Relaxed structures: Pm-3m LaSn3(100) on Fm-3m CaO(100)

1 cell of LaSn3(100) on 2 of CaO(100), with [001] along [001]; the film is strained by +0.2% and +0.2% in the plane and −0.1% along its normal. The learned potential PET-MAD placed the film on the substrate, for up to three pairs of terminations. DFT then relaxed up to 6 Å on each side of the interface, with the rest of the substrate held and the rest of the film rigid, and the same atoms of each slab alone.

The interface (16 Ca, 3 La, 16 O and 9 Sn atoms), relaxed in r2SCAN+rVV10:
44
Lattice="3.3892 3.3892 0 -3.3892 3.3892 0 0 0 44.8" pbc="T T F"
O -0.001 3.386 6.733
Ca -1.694 5.081 6.702
Ca 1.695 5.081 6.702
O -0.001 6.775 6.733
O 1.694 1.694 9.078
Ca -3.388 3.388 9.068
Ca 0.001 3.388 9.068
O 1.694 5.084 9.078
O 0 0 11.459
Ca -1.695 1.695 11.459
Ca 1.695 1.695 11.459
O 0 3.389 11.459
Ca 0 0 13.856
O -1.695 1.695 13.856
O 1.695 1.695 13.856
Ca 0 3.389 13.856
O 0 0 16.253
Ca -1.695 1.695 16.253
Ca 1.695 1.695 16.253
O 0 3.389 16.253
Ca 0 0 18.649
O -1.695 1.695 18.649
O 1.695 1.695 18.649
Ca 0 3.389 18.649
O 0.001 0.001 21.039
Ca -1.694 1.696 21.014
O 0.001 3.39 21.039
Ca 1.695 1.696 21.051
O -1.693 1.697 23.259
Ca 0.002 0.002 23.435
Ca 0.001 3.391 23.435
O 1.696 1.697 23.556
Sn -1.692 1.698 25.84
La 1.697 1.698 26.238
Sn -0.003 0.011 28.555
Sn 0.007 3.398 28.555
Sn -1.691 1.696 30.929
La -1.691 5.085 30.929
Sn -3.386 3.391 33.316
Sn 0.003 3.391 33.316
La 1.693 1.7 35.56
Sn -1.689 1.705 36.05
Sn -3.377 3.394 38.166
Sn -0.004 3.389 38.165

The strained slab of Pm-3m LaSn3(100) alone (3 La and 9 Sn atoms), relaxed in r2SCAN+rVV10:
12
Lattice="3.3892 3.3892 0 -3.3892 3.3892 0 0 0 25.6" pbc="T T F"
Sn -1.691 1.707 6.759
La 1.698 1.707 6.916
Sn 0.003 0.012 9.111
Sn 0.003 3.401 9.111
Sn -1.691 1.705 11.478
La 1.698 1.705 11.478
Sn 0.003 0.011 13.865
Sn 0.003 3.4 13.865
La 1.693 1.71 16.109
Sn -1.688 1.714 16.598
Sn 0.013 0.014 18.714
Sn -0.004 3.398 18.714

The interface (16 Ca, 3 La, 16 O and 9 Sn atoms), relaxed in r2SCAN+rVV10:
44
Lattice="3.3892 3.3892 0 -3.3892 3.3892 0 0 0 44.8" pbc="T T F"
O -0.001 3.386 6.947
Ca -1.694 5.081 6.916
Ca 1.695 5.081 6.916
O -0.001 6.775 6.947
O 1.694 1.694 9.292
Ca -3.388 3.388 9.282
Ca 0.001 3.388 9.282
O 1.694 5.084 9.292
O 0 0 11.674
Ca -1.695 1.695 11.674
Ca 1.695 1.695 11.674
O 0 3.389 11.674
Ca 0 0 14.07
O -1.695 1.695 14.07
O 1.695 1.695 14.07
Ca 0 3.389 14.07
O 0 0 16.467
Ca -1.695 1.695 16.467
Ca 1.695 1.695 16.467
O 0 3.389 16.467
Ca 0 0 18.864
O -1.695 1.695 18.864
O 1.695 1.695 18.864
Ca 0 3.389 18.864
Ca 1.692 1.696 21.243
Ca 1.692 5.083 21.244
O -0.002 3.39 21.266
O 3.386 3.39 21.259
O -1.701 1.704 23.568
O 1.688 1.688 23.568
Ca -3.385 3.391 23.642
Ca -0.01 3.39 23.657
Sn 1.715 1.893 26.235
Sn 1.712 4.893 26.234
La -0.418 3.393 28.732
Sn 2.987 3.394 28.793
Sn 1.329 1.699 31.079
Sn 1.329 5.089 31.079
La -0.365 3.394 33.466
Sn 3.024 3.394 33.466
Sn 1.33 1.704 35.798
Sn 1.326 5.092 35.798
La -0.373 3.398 38.047
Sn 3.018 3.397 38.047

The strained slab of Pm-3m LaSn3(100) alone (3 La and 9 Sn atoms), relaxed in r2SCAN+rVV10:
12
Lattice="3.3892 3.3892 0 -3.3892 3.3892 0 0 0 25.6" pbc="T T F"
Sn 1.273 1.711 6.913
Sn 1.269 5.087 6.911
Sn 2.963 3.398 9.19
La -0.428 3.397 9.481
Sn 1.268 1.702 11.757
Sn 1.268 5.091 11.757
La -0.426 3.396 14.144
Sn 2.963 3.396 14.144
Sn 1.269 1.706 16.476
Sn 1.265 5.094 16.476
La -0.434 3.4 18.725
Sn 2.957 3.399 18.724
